Relaxed point defects in CuTlO4Y2 (P-3m1)

Each is one defect in a periodic cell, named by the atoms that it adds and removes. Nearby atoms may have rearranged, and its site needn't be the most stable one. Unless it was free, the lattice is the bulk crystal's, which may come from another functional.

O in place of one Y atom (Cu9O37Tl9Y17, charge -4, atomic moments summing to 0.8 μB), loosely relaxed in r2SCAN:
72
Lattice="10.5089 0 0 5.2545 9.101 0 0 0 12.1122" pbc="T T T"
Cu 3.664 6.049 0.029
Cu 5.271 3.058 0.126
Cu 6.93 6.016 0.109
O 2.133 3.079 1.556
O 8.643 3.091 1.628
O 10.604 6.03 1.613
O 7.156 0.018 1.714
O 5.4 8.866 1.655
O 8.837 9.1 1.728
O 3.763 6.023 1.825
O 5.38 3.043 1.932
O 7.088 5.989 1.902
Y 12.408 4.983 2.61
Y 10.629 8.064 2.609
Y 8.925 4.931 2.732
Y 14.184 8.097 2.737
Y 3.546 2.014 2.826
Y 7.186 2.005 2.819
Y 7.082 8.078 2.766
Y 5.388 5.028 3.074
O 12.331 7.076 3.734
O 8.968 7.053 3.843
O 5.359 0.876 3.862
O 3.528 4.022 3.886
O 7.234 3.992 3.95
O 10.74 4.401 3.921
O 5.361 7.151 3.947
O 2.126 0.757 4.077
O 8.599 0.756 4.086
Tl 10.59 6.131 5.505
Tl 0.056 0.091 5.585
Tl 12.13 3.065 5.634
Tl 8.896 9 5.731
Tl 12.222 8.984 5.684
Tl 8.411 2.891 5.97
Tl 5.071 2.955 6.415
Tl 7.047 6.06 6.426
Tl 13.941 6.06 6.352
O 10.201 4.237 6.544
O 10.403 1.876 8.02
O 3.521 2.053 8.214
O 5.168 5.003 8.228
O 12.396 5.115 8.156
O 6.925 7.952 8.182
O 13.945 7.967 8.162
O 6.806 2.064 8.272
O 8.386 5.147 8.282
O 10.394 8.058 8.389
Y 10.39 4.029 8.779
Y 1.64 0.991 9.027
Y 8.683 0.984 9.076
Y 5.159 0.96 9.334
Y 12.165 7.049 9.256
Y 5.165 7.069 9.308
Y 3.379 4.008 9.388
Y 8.661 7.058 9.37
Y 6.912 4.004 9.461
O 8.787 2.984 10.137
O 12.041 2.983 10.108
O 10.438 5.875 10.148
O 10.426 0.03 10.191
O 3.296 0.042 10.272
O 12.262 9.093 10.254
O 5.126 2.996 10.439
O 6.85 6.072 10.427
O 13.94 6.061 10.358
Cu 1.751 3.006 11.921
Cu 10.508 5.9 11.941
Cu 7.115 0.031 12.038
Cu 8.753 3.03 11.956
Cu 5.284 9.021 11.998
Cu 3.408 0.031 12.058

O in place of one Cu atom (Cu8O37Tl9Y18, charge +1), loosely relaxed in r2SCAN:
72
Lattice="10.5089 0 0 5.2545 9.101 0 0 0 12.1122" pbc="T T T"
Cu 10.519 6.196 0.01
Cu 8.961 8.911 0.122
Cu 12.058 8.919 0.123
O 5.26 3.192 1.686
O 8.734 3.222 1.73
O 12.297 3.221 1.728
O 6.994 6.244 1.706
O 14.034 6.245 1.707
O 10.517 6.274 1.829
O 3.576 0.029 1.904
O 6.948 0.029 1.906
O 10.516 0.084 1.925
Y 10.519 2.11 2.646
Y 3.523 2.127 2.705
Y 6.999 2.126 2.707
Y 5.26 5.195 2.733
Y 8.773 5.217 2.784
Y 12.263 5.215 2.78
Y 6.971 8.26 2.895
Y 14.065 8.259 2.899
Y 10.518 8.199 3.136
O 1.787 1.258 3.852
O 5.259 1.257 3.908
O 8.734 1.259 3.85
O 10.517 4.127 3.882
O 3.526 4.154 3.901
O 6.999 4.156 3.901
O 5.262 7.081 3.964
O 8.689 7.111 3.985
O 12.341 7.106 3.988
Tl 1.729 2.989 5.62
Tl 8.78 2.987 5.623
Tl 5.254 3.044 5.686
Tl 7.011 6.161 5.797
Tl 14.007 6.161 5.798
Tl 10.506 5.97 6.22
Tl 3.456 0.088 6.415
Tl 7.049 0.088 6.422
Tl 10.508 0.125 6.58
O 5.251 4.979 8.118
O 8.827 4.986 8.128
O 12.18 4.986 8.123
O 10.502 8.037 8.149
O 3.452 1.755 8.313
O 7.049 1.755 8.315
O 6.975 8.096 8.283
O 14.028 8.098 8.284
O 10.503 1.702 8.516
Y 3.482 3.924 9.041
Y 7.01 3.923 9.043
Y 10.503 3.915 9.224
Y 5.245 6.883 9.222
Y 8.764 6.938 9.237
Y 12.237 6.937 9.238
Y 5.247 0.897 9.415
Y 1.799 0.886 9.562
Y 8.697 0.887 9.566
O 5.247 3.003 10.199
O 3.438 5.887 10.231
O 7.056 5.889 10.235
O 1.8 3.02 10.278
O 8.698 3.021 10.283
O 10.502 5.959 10.318
O 8.814 8.874 10.441
O 12.194 8.874 10.442
O 5.253 8.769 10.734
O 5.245 7.5 11.509
Cu 5.254 3.108 11.997
Cu 6.894 6.267 12.004
Cu 14.114 6.271 12.001
Cu 8.679 3.214 12.059
Cu 12.338 3.22 12.055

O in place of one Cu atom (Cu8O37Tl9Y18, charge +3), loosely relaxed in r2SCAN:
72
Lattice="10.5089 0 0 5.2545 9.101 0 0 0 12.1122" pbc="T T T"
Cu 6.572 0.092 0.005
Cu 7.246 5.75 0.05
Cu 8.599 3.336 0.088
Cu 10.412 6.045 0.134
O 5.322 9.022 1.151
O 1.866 3.075 1.74
O 3.503 5.907 1.725
O 3.67 0.032 1.75
O 6.884 0.043 1.774
O 5.294 3.007 1.752
O 7.148 5.924 1.832
O 8.707 3.158 1.867
O 10.476 6.053 1.941
Y 13.973 8.042 2.517
Y 7.124 8.047 2.604
Y 10.539 2.097 2.656
Y 3.549 2.023 2.826
Y 5.308 5.042 2.807
Y 7.046 2.015 2.907
Y 12.268 5.036 2.893
Y 10.557 8.078 2.993
Y 8.787 5.049 3.168
O 8.922 0.891 3.64
O 5.252 7.226 3.612
O 1.695 0.93 3.715
O 12.435 7.087 3.841
O 10.596 3.905 3.905
O 8.697 7.205 3.923
O 5.24 1.054 4.031
O 6.927 3.99 4.015
O 3.57 4.055 3.999
Tl 15.728 9.085 5.447
Tl 13.99 6.15 5.727
Tl 5.311 3.056 5.784
Tl 8.685 9.042 5.827
Tl 12.199 2.982 6.049
Tl 8.822 2.935 6.409
Tl 10.501 6.056 6.422
Tl 6.865 6.192 6.426
Tl 12.428 9.053 6.367
O 3.385 1.98 8.117
O 12.127 5.081 8.149
O 10.52 8.003 8.134
O 7.098 1.972 8.205
O 8.752 5.054 8.158
O 5.299 5.165 8.227
O 10.415 2.013 8.39
O 6.925 8.03 8.386
O 14.012 8.144 8.494
Y 5.191 1.014 9.096
Y 3.472 4.033 9.05
Y 1.745 1.013 9.242
Y 6.959 4.026 9.26
Y 8.731 7.08 9.349
Y 10.493 4.041 9.39
Y 5.216 7.024 9.439
Y 12.23 7.067 9.368
Y 8.689 1.026 9.498
O 5.182 3.003 10.224
O 3.544 0.033 10.291
O 6.813 0.027 10.344
O 1.812 3.064 10.284
O 3.426 5.912 10.304
O 8.678 3.122 10.422
O 7.044 5.975 10.394
O 10.462 6.07 10.436
O 15.748 9.093 10.808
Cu 5.19 2.968 12.046
Cu 3.834 0.091 12.071
O 10.696 0.746 12.066
Cu 1.987 3.213 12.065
Cu 3.372 5.635 12.072

O in place of one Cu atom (Cu8O37Tl9Y18, charge -1), loosely relaxed in r2SCAN:
72
Lattice="10.5089 0 0 5.2545 9.101 0 0 0 12.1122" pbc="T T T"
Cu 1.824 3.047 0.044
Cu 5.187 2.96 0.022
Cu 8.756 3.07 0.063
O 5.314 8.09 1.087
O 6.989 0.049 1.728
O 3.474 5.99 1.735
O 3.496 0.079 1.786
O 10.536 0.307 1.754
O 5.223 3.008 1.834
O 7.062 6.011 1.805
O 10.491 6.073 1.793
O 1.76 3.011 1.865
O 8.792 3.047 1.874
Y 14.064 8.109 2.554
Y 6.973 8.104 2.688
Y 10.5 8.125 2.742
Y 5.275 5.064 2.794
Y 12.268 5.064 2.77
Y 7.013 2.05 2.864
Y 8.73 5.071 2.899
Y 3.507 2.046 2.966
Y 10.512 2.113 2.988
O 8.744 0.936 3.931
O 5.292 0.97 3.947
O 6.97 4.048 3.893
O 3.514 4.135 3.937
O 5.188 7.15 3.876
O 8.789 7.135 3.897
O 12.295 7.114 3.877
O 1.743 0.97 3.98
O 10.537 4.14 3.966
Tl 3.522 6.084 5.706
Tl 7.056 0.017 5.793
Tl 10.493 6.087 5.794
Tl 5.255 9.059 5.773
Tl 8.75 9.071 6.027
Tl 5.29 3.083 6.262
Tl 12.254 3.103 6.339
Tl 8.755 3.06 6.397
Tl 6.993 6.063 6.352
O 3.498 2.071 8.096
O 10.497 2.145 8.141
O 7.061 8.035 8.115
O 10.457 8.099 8.141
O 13.991 8.095 8.141
O 7.011 2.117 8.156
O 5.314 5.005 8.182
O 8.716 5.013 8.217
O 12.236 4.969 8.187
Y 12.253 7.083 9.1
Y 5.252 1.005 9.189
Y 1.712 0.989 9.257
Y 8.785 0.968 9.271
Y 3.503 4.049 9.292
Y 5.229 7.146 9.263
Y 8.77 7.092 9.279
Y 6.997 4.044 9.429
Y 10.513 4.057 9.386
O 0.015 0.027 10.143
O 13.984 6.084 10.233
O 12.23 9.091 10.224
O 3.504 0.037 10.268
O 1.774 3.002 10.338
O 5.218 2.988 10.322
O 6.995 6.114 10.308
O 10.537 6.112 10.29
O 8.766 3.001 10.367
Cu 6.877 0.029 12.032
Cu 13.956 5.972 12.038
Cu 3.594 0.095 12.082
Cu 7.047 6.026 12.109
Cu 10.517 6.104 12.099

O in place of one Tl atom (Cu9O37Tl8Y18, charge -1), loosely relaxed in r2SCAN:
72
Lattice="10.5089 0 0 5.2545 9.101 0 0 0 12.1122" pbc="T T T"
Cu 8.812 3.11 0.021
Cu 13.925 6.021 0.028
Cu 0.036 0.048 0.059
Cu 10.466 5.984 0.094
Cu 7.107 6.066 0.075
O 5.224 2.994 1.647
O 8.816 3.11 1.834
O 12.184 3.07 1.801
O 13.941 6.087 1.826
O 8.689 9.043 1.791
O 12.27 9.042 1.772
O 10.472 6.011 1.907
O 7.08 6.099 1.877
O 5.271 9.1 1.875
Y 5.252 4.982 2.614
Y 3.467 2.019 2.687
Y 7.021 2.028 2.672
Y 10.491 8.073 2.799
Y 14.017 8.113 2.917
Y 10.478 2.027 2.951
Y 12.258 5.067 2.95
Y 6.981 8.11 3.003
Y 8.736 5.058 3.054
O 3.565 3.975 3.843
O 6.878 3.97 3.828
O 5.253 1.039 3.878
O 8.608 1.08 3.889
O 5.242 6.794 3.876
O 1.857 1.125 3.952
O 10.546 4.018 4.023
O 8.774 7.161 3.995
O 12.243 7.155 3.952
O 5.181 8.076 4.616
Tl 5.279 3.211 5.63
Tl 7.101 0.109 5.721
Tl 3.455 0.081 5.846
Tl 1.741 3.013 5.933
Tl 8.801 2.964 6.311
Tl 10.547 6.168 6.335
Tl 6.955 6.279 6.42
Tl 14.099 6.377 6.373
O 3.454 2.017 8.114
O 7.079 2.059 8.158
O 10.452 2.074 8.171
O 8.752 5.078 8.187
O 12.211 5.118 8.193
O 5.273 5.168 8.202
O 10.493 7.989 8.226
O 6.994 7.993 8.268
O 14.019 8.018 8.307
Y 5.241 1.007 9.071
Y 1.735 1.002 9.151
Y 3.483 4.028 9.154
Y 8.748 0.992 9.257
Y 6.991 4.033 9.274
Y 10.507 4.033 9.325
Y 8.755 7.094 9.389
Y 12.247 7.085 9.382
Y 5.244 7.087 9.456
O 5.217 3.002 10.167
O 3.512 0.066 10.273
O 6.944 0.059 10.278
O 1.768 3.018 10.275
O 8.741 3.039 10.324
O 3.475 5.977 10.344
O 10.529 0.067 10.355
O 7.025 6.014 10.387
O 10.495 6.033 10.398
Cu 5.199 2.986 11.964
Cu 3.464 -0.001 12.087
Cu 12.217 3.055 12.096
Cu 12.228 9.092 12.081

O in place of one Tl atom (Cu9O37Tl8Y18, charge -3), relaxed in r2SCAN:
72
Lattice="10.5089 0 0 5.2545 9.101 0 0 0 12.1122" pbc="T T T"
Cu 8.788 9.074 0.004
Cu 7.137 6 0.085
Cu 10.448 6.002 0.113
Cu 3.547 6.085 0.107
Cu 5.267 9.03 0.082
Cu 12.331 9.059 0.084
O 5.26 3.319 1.627
O 12.341 3.332 1.649
O 8.795 3.439 1.685
O 3.518 0.11 1.798
O 7.078 0.088 1.884
O 10.515 0.083 1.882
O 7.115 6.242 1.881
O 10.475 6.232 1.901
O 14.044 6.364 1.901
Y 3.543 2.217 2.623
Y 7.047 2.246 2.574
Y 10.553 2.245 2.56
Y 5.284 5.295 2.817
Y 12.311 5.299 2.851
Y 7.026 8.263 2.939
Y 10.535 8.259 2.896
Y 8.795 5.228 3.09
Y 14.054 8.379 3.327
O 8.802 1.487 3.61
O 1.795 1.315 3.789
O 5.287 1.316 3.753
O 3.553 4.13 3.857
O 6.944 4.136 3.883
O 10.646 4.122 3.873
O 5.383 7.184 4.001
O 12.186 7.207 3.981
O 8.786 7.294 4.014
Tl 5.334 3.149 5.605
Tl 12.241 3.128 5.614
O 13.893 8.845 5.623
Tl 9.045 2.131 5.976
Tl 11.699 9.065 6.046
Tl 3.194 0.119 6.063
Tl 14.113 6.591 6.212
Tl 6.938 6.157 6.288
Tl 10.526 5.951 6.422
O 3.55 1.79 8.15
O 7.082 1.773 8.171
O 5.363 4.99 8.209
O 8.829 4.963 8.192
O 12.228 4.986 8.244
O 10.553 1.802 8.254
O 7.058 7.83 8.297
O 10.564 7.791 8.358
O 14.038 7.79 8.463
Y 3.549 3.875 9.041
Y 7.067 3.836 9.127
Y 1.785 0.822 9.222
Y 5.302 0.822 9.215
Y 8.808 0.781 9.249
Y 10.548 3.83 9.226
Y 8.8 6.879 9.431
Y 5.302 6.868 9.465
Y 12.299 6.865 9.517
O 1.854 2.875 10.196
O 5.282 2.88 10.161
O 8.772 2.854 10.251
O 8.805 8.962 10.321
O 3.563 5.734 10.434
O 7.079 5.771 10.402
O 10.511 5.778 10.441
O 5.33 8.948 10.389
O 12.278 8.977 10.391
Cu 1.87 3.112 11.979
Cu 5.26 3.103 11.953
Cu 8.769 3.188 12.021

Y in place of one O atom (Cu9O35Tl9Y19, charge +3), loosely relaxed in r2SCAN:
72
Lattice="10.5089 0 0 5.2545 9.101 0 0 0 12.1122" pbc="T T T"
Cu 10.506 6.047 0.071
Cu 8.809 9.025 0.139
Cu 12.206 9.026 0.139
Cu 10.487 0.357 0.408
O 3.655 6.186 1.538
O 6.861 6.196 1.539
O 5.26 3.198 1.783
O 8.72 3.224 1.77
O 12.308 3.22 1.76
O 3.602 0.04 1.931
O 6.912 0.043 1.93
O 10.512 6.259 1.874
Y 10.514 2.219 2.736
Y 3.525 2.11 2.765
Y 6.995 2.11 2.769
Y 8.764 5.205 2.811
Y 12.269 5.202 2.803
Y 5.26 5.142 2.901
Y 7.058 8.216 2.892
Y 13.971 8.218 2.877
Y 10.515 8.214 3.159
O 1.686 1.168 3.79
O 8.83 1.163 3.789
O 5.253 7.205 3.817
O 5.257 1.247 3.947
O 10.519 4.142 3.893
O 12.403 7.117 3.945
O 3.487 4.168 3.961
O 7.032 4.165 3.959
O 8.629 7.12 3.95
Tl 8.739 3.067 5.72
Tl 12.281 3.079 5.714
Tl 13.97 6.21 5.828
Tl 5.254 2.993 5.873
Tl 7.078 6.186 5.869
Tl 10.517 0.265 6.29
Tl 10.527 6.071 6.421
Tl 3.486 0.106 6.496
Tl 7.028 0.109 6.506
O 5.256 4.942 8.096
O 8.772 5.052 8.197
O 12.235 5.056 8.199
O 7.062 8.1 8.208
O 13.942 8.107 8.21
O 3.481 1.822 8.323
O 7.023 1.824 8.33
O 10.503 8.015 8.262
O 10.504 1.779 8.385
Y 5.243 6.989 8.854
Y 3.507 3.942 9.14
Y 6.988 3.943 9.154
Y 10.503 3.929 9.207
Y 8.734 6.981 9.378
Y 12.27 6.983 9.381
Y 1.74 0.892 9.516
Y 5.248 0.936 9.489
Y 8.758 0.895 9.521
O 1.762 3.019 10.304
O 5.244 3.04 10.297
O 8.741 3.019 10.314
O 10.502 5.944 10.38
O 3.675 6.026 10.397
O 6.829 6.025 10.401
O 8.762 8.948 10.459
O 12.245 8.949 10.459
O 5.252 8.681 10.589
Cu 13.223 5.537 12.046
Y 5.261 6.782 11.964
Cu 5.247 3.144 12.095
Cu 8.748 3.198 12.095
Cu 12.272 3.201 12.084
Cu 7.8 5.529 12.052

Y in place of one O atom (Cu9O35Tl9Y19, charge +5), loosely relaxed in r2SCAN:
72
Lattice="10.5089 0 0 5.2545 9.101 0 0 0 12.1122" pbc="T T T"
Cu 10.533 6.245 0.021
Cu 8.868 8.988 0.071
O 8.773 2.794 1.411
O 15.625 9.099 1.429
O 7.259 0.045 1.457
O 1.834 3.043 1.719
O 6.942 5.987 1.726
O 5.271 3.06 1.792
O 3.58 6.031 1.814
O 10.547 6.063 1.794
O 8.802 9.063 1.843
Y 7.004 1.986 2.745
Y 10.586 2.011 2.66
Y 8.77 5.023 2.666
Y 7.02 8.042 2.718
Y 3.547 1.996 2.814
Y 12.298 5.052 2.799
Y 5.254 5.014 2.895
Y 10.466 8.014 2.948
Y 14.024 8.029 2.856
O 1.676 0.978 3.809
O 5.37 0.973 3.83
O 8.826 1.03 3.836
O 10.472 3.938 3.795
O 8.679 6.961 3.797
O 7.159 3.966 3.891
O 12.296 7.114 3.858
O 5.316 7.166 3.933
O 3.448 3.973 3.965
Tl 8.832 3.053 5.588
Tl 0.087 0.037 5.655
Tl 1.805 3.086 5.693
Tl 7.176 6.154 5.767
Tl 12.162 9.094 5.81
Tl 5.299 3.06 6.109
Tl 14.035 6.123 6.186
Tl 10.538 6.101 6.315
Tl 3.449 0.132 6.46
O 6.911 2.082 8.071
O 5.227 5.115 8.092
O 13.997 8.083 8.076
O 8.855 5.194 8.181
O 12.251 5.202 8.189
O 10.529 8.187 8.208
O 3.499 1.989 8.295
O 7.052 8.291 8.282
Y 8.627 1.013 8.816
Y 7.019 4.126 9.094
Y 5.259 7.141 9.141
Y 5.308 1.115 9.324
Y 3.524 4.118 9.253
Y 10.548 4.328 9.342
Y 8.758 7.161 9.26
Y 12.322 7.179 9.284
Y 1.9 1 9.559
O 8.874 2.935 10.041
O 12.188 3.11 10.219
O 6.989 6.109 10.238
O 10.331 0.178 10.335
O 5.325 3.164 10.277
O 3.559 6.158 10.296
O 10.539 6.229 10.345
O 3.619 0.031 10.409
O 7.246 0.177 10.396
Cu 8.814 3.473 11.811
Cu 5.965 8.378 11.916
Cu 12.253 3.113 12.036
Cu 6.918 6.09 12.036
Cu 11.402 8.659 12.043
Y 8.789 0.742 12.054
Cu 5.299 3.143 12.087
Cu 3.631 6.106 12.106

Y in place of one O atom (Cu9O35Tl9Y19, charge +4, atomic moments summing to 0.6 μB), loosely relaxed in r2SCAN:
72
Lattice="10.5089 0 0 5.2545 9.101 0 0 0 12.1122" pbc="T T T"
Cu 10.388 0.64 0.14
Cu 10.51 6.029 0.069
Cu 8.78 9.043 0.128
Cu 12.262 9.054 0.123
O 3.667 6.224 1.536
O 6.854 6.235 1.538
O 5.265 3.202 1.785
O 8.742 3.219 1.772
O 12.294 3.215 1.768
O 3.578 0.038 1.919
O 6.947 0.043 1.914
O 10.518 6.24 1.87
Y 3.526 2.113 2.768
Y 7.002 2.115 2.771
Y 10.519 2.259 2.807
Y 8.77 5.196 2.83
Y 12.273 5.194 2.824
Y 5.264 5.142 2.914
Y 13.937 8.188 2.943
Y 7.106 8.182 2.959
Y 10.52 8.215 3.113
O 1.679 1.144 3.782
O 8.844 1.144 3.786
O 5.259 7.224 3.804
O 5.262 1.232 3.932
O 10.52 4.15 3.91
O 3.492 4.166 3.953
O 7.036 4.164 3.953
O 8.666 7.117 3.97
O 12.378 7.118 3.964
Tl 8.723 3.049 5.8
Tl 1.791 3.063 5.798
Tl 5.256 2.966 5.872
Tl 7.078 6.132 5.933
Tl 13.96 6.147 5.906
Tl 10.52 0.219 6.228
Tl 10.519 6.077 6.399
Tl 3.496 0.079 6.476
Tl 7.009 0.075 6.467
O 5.254 4.951 8.096
O 8.757 5.049 8.197
O 12.249 5.053 8.199
O 7.051 8.088 8.212
O 13.949 8.089 8.203
O 3.479 1.841 8.304
O 7.016 1.845 8.298
O 10.506 1.789 8.347
O 10.503 8.013 8.264
Y 5.242 6.98 8.86
Y 3.509 3.948 9.164
Y 6.983 3.948 9.172
Y 10.502 3.934 9.203
Y 8.733 0.914 9.441
Y 8.734 6.986 9.383
Y 12.267 6.987 9.384
Y 1.755 0.912 9.465
Y 5.246 0.936 9.472
O 1.753 3.014 10.307
O 5.246 3.033 10.302
O 8.747 3.006 10.311
O 10.502 5.939 10.379
O 3.685 6.033 10.42
O 6.818 6.028 10.422
O 8.752 8.965 10.447
O 12.257 8.969 10.443
O 5.243 8.705 10.645
Y 5.258 6.786 11.966
Cu 5.258 3.146 12.098
Cu 8.8 3.124 12.099
Cu 12.227 3.156 12.093
Cu 7.808 5.522 12.069
Cu 13.208 5.532 12.063

Y in place of one Cu atom (Cu8O36Tl9Y19, charge +2), loosely relaxed in r2SCAN:
72
Lattice="10.5089 0 0 5.2545 9.101 0 0 0 12.1122" pbc="T T T"
Cu 5.163 3.042 0.039
Cu 10.558 5.866 0.003
Cu 8.778 3.027 0.075
Cu 3.422 5.846 0.054
Cu 7.026 5.97 0.095
O 12.067 2.896 1.646
O 3.367 0.056 1.657
O 6.957 0.088 1.721
O 10.535 0.208 1.679
O 5.193 3.097 1.844
O 10.418 6.004 1.793
O 13.988 6.03 1.834
O 8.769 3.038 1.88
O 6.934 6.04 1.89
Y 10.454 8.099 2.625
Y 13.981 8.128 2.658
Y 3.449 2.053 2.782
Y 6.936 2.073 2.849
Y 12.201 5.096 2.849
Y 6.939 8.092 2.789
Y 5.193 5.075 3.036
Y 8.677 5.073 2.952
Y 10.428 2.068 3.113
O 12.173 7.168 3.813
O 5.168 0.945 3.871
O 8.672 0.923 3.943
O 3.353 3.987 3.894
O 5.17 7.228 3.857
O 8.756 7.192 3.884
O 1.746 0.993 3.982
O 6.955 4.019 3.952
O 10.51 4.117 4.023
Tl 12.239 9.014 5.681
Tl 8.768 9.062 5.692
Tl 5.19 8.916 5.821
Tl 1.847 3.117 5.95
Tl 10.518 6.115 5.927
Tl 5.306 2.992 6.241
Tl 8.746 3.007 6.3
Tl 7.021 6.034 6.417
Tl 3.527 6.057 6.499
O 10.482 2.024 8.078
O 3.578 2.065 8.119
O 7.049 2.063 8.179
O 8.724 4.953 8.212
O 12.35 4.981 8.237
O 6.988 7.892 8.184
O 5.284 5.024 8.275
O 14.097 7.932 8.271
O 10.533 7.983 8.259
Y 1.794 0.921 8.851
Y 5.284 0.933 9.173
Y 8.783 0.924 9.154
Y 10.547 3.978 9.229
Y 8.801 7.015 9.294
Y 12.263 7.026 9.324
Y 3.534 3.948 9.369
Y 7.035 3.968 9.44
Y 5.303 7.053 9.481
O 3.436 0.017 10.186
O 12.301 9.095 10.248
O 0.138 0.123 10.328
O 10.53 5.949 10.318
O 1.69 2.799 10.426
O 5.271 2.914 10.353
O 8.872 2.893 10.387
O 3.516 5.979 10.387
O 7.073 6.003 10.411
Cu 3.458 0.043 11.978
Cu 6.958 0.076 12.039
Y 11.223 1.284 12.047
Cu 12.528 3.767 12.095

Y in place of one Tl atom (Cu9O36Tl8Y19, charge +2), loosely relaxed in r2SCAN:
72
Lattice="10.5089 0 0 5.2545 9.101 0 0 0 12.1122" pbc="T T T"
Cu 3.338 0.042 0.019
Cu 3.619 6.167 0.014
Cu 6.878 6.165 0.021
Cu 5.24 3.046 0.144
O 10.535 6.08 1.664
O 0.019 0.006 1.793
O 3.418 0.108 1.847
O 7.126 0.089 1.823
O 1.818 2.937 1.814
O 8.739 2.936 1.779
O 3.652 6.116 1.847
O 6.879 6.123 1.851
O 5.253 3.049 1.965
Y 8.75 5.065 2.659
Y 12.303 5.062 2.686
Y 10.526 8.13 2.674
Y 10.528 2.065 2.766
Y 14.027 8.098 2.836
Y 7.032 8.099 2.854
Y 3.537 2.047 3.035
Y 6.997 2.052 2.96
Y 5.272 5.019 3.012
O 10.511 4.126 3.821
O 8.84 7.05 3.824
O 12.218 7.066 3.838
O 5.292 0.945 3.914
O 3.446 4.1 3.931
O 7.104 4.078 3.909
O 1.512 0.931 4.238
O 9.023 0.933 4.246
O 5.267 7.46 4.306
Tl 10.501 6.094 5.508
Y 10.528 0.146 5.667
Tl 8.698 3.201 6.052
Tl 12.132 9.08 6.115
Tl 12.337 3.193 6.152
Tl 7.064 6.02 6.224
Tl 13.962 6.029 6.156
Tl 8.881 9.084 6.286
Tl 5.264 3.032 6.501
O 10.518 1.748 7.755
O 14.056 8.065 7.95
O 6.96 8.07 7.958
O 3.555 2.019 8.231
O 6.922 2.03 8.224
O 5.252 4.962 8.233
O 8.668 5.01 8.198
O 12.335 4.987 8.184
O 10.483 8.16 8.207
Y 8.755 0.962 9.135
Y 10.5 4.042 9.147
Y 1.727 0.965 9.189
Y 8.745 7.049 9.234
Y 5.239 7.053 9.222
Y 12.256 7.051 9.174
Y 3.474 4.024 9.44
Y 7.017 4.018 9.436
Y 5.25 0.973 9.463
O 8.858 2.932 10.232
O 10.513 6.014 10.168
O 15.743 9.085 10.221
O 12.147 2.947 10.264
O 6.98 6.119 10.311
O 14.004 6.125 10.303
O 8.656 9.048 10.308
O 12.353 9.036 10.281
O 5.244 3.019 10.447
Cu 10.531 6.036 11.979
Cu 7.187 0.026 12.106
Cu 1.696 2.88 12.098
Cu 8.826 2.867 12.062
Cu 15.759 9.098 12.062

Cu in place of one O atom (Cu10O35Tl9Y18, charge +1), loosely relaxed in r2SCAN:
72
Lattice="10.5089 0 0 5.2545 9.101 0 0 0 12.1122" pbc="T T T"
Cu 10.517 6.194 0.134
Cu 8.873 9.046 0.132
Cu 12.151 9.044 0.134
O 8.707 3.069 1.748
O 5.258 9.042 1.749
O 5.263 3.046 1.751
O 1.808 3.068 1.751
O 3.515 6.073 1.753
O 7.005 6.069 1.753
O 10.514 6.177 1.934
O 8.853 9.052 1.932
O 12.179 9.055 1.936
Y 10.508 2.024 2.617
Y 3.536 2.009 2.787
Y 6.992 2.013 2.796
Y 5.262 5.062 2.756
Y 8.764 5.09 2.791
Y 12.264 5.094 2.789
Y 7.036 8.084 2.793
Y 13.996 8.087 2.801
Y 10.515 8.097 3.201
O 1.676 1.068 3.88
O 8.845 1.065 3.899
O 10.516 3.954 3.879
O 3.518 4.052 3.919
O 6.998 4.055 3.925
O 5.26 7.071 3.927
O 5.259 1.149 3.969
O 8.645 7.015 3.964
O 12.379 7.017 3.969
Tl 1.785 3.059 5.638
Tl 8.733 3.078 5.653
Tl 5.279 9.058 5.658
Tl 5.246 2.951 5.869
Tl 7.059 6.094 5.859
Tl 13.941 6.098 5.877
Tl 7.084 0.042 6.443
Tl 3.428 0.026 6.462
Tl 10.495 5.993 6.466
Cu 10.51 2.023 7.381
O 5.247 5.052 8.083
O 3.503 1.895 8.238
O 6.995 1.899 8.231
O 12.153 5.12 8.245
O 10.498 8.082 8.215
O 13.902 8.138 8.237
O 8.853 5.122 8.258
O 7.111 8.137 8.258
Y 3.498 4.037 9.096
Y 6.993 4.037 9.095
Y 5.246 7.065 9.099
Y 5.252 1.028 9.369
Y 8.727 7.059 9.391
Y 12.274 7.068 9.374
Y 1.845 0.946 9.476
Y 8.648 0.947 9.466
Y 10.5 4.156 9.477
O 5.247 3.099 10.235
O 3.557 6.024 10.238
O 6.93 6.02 10.241
O 1.759 3.036 10.257
O 8.736 3.033 10.255
O 5.245 9.083 10.256
O 10.512 6.123 10.446
O 8.809 9.075 10.444
O 12.206 9.072 10.443
Cu 5.261 3.111 12.047
Cu 3.571 6.028 12.049
Cu 1.805 3.065 12.062
Cu 8.696 3.065 12.06
Cu 6.932 6.019 12.051
Cu 5.251 9.041 12.061
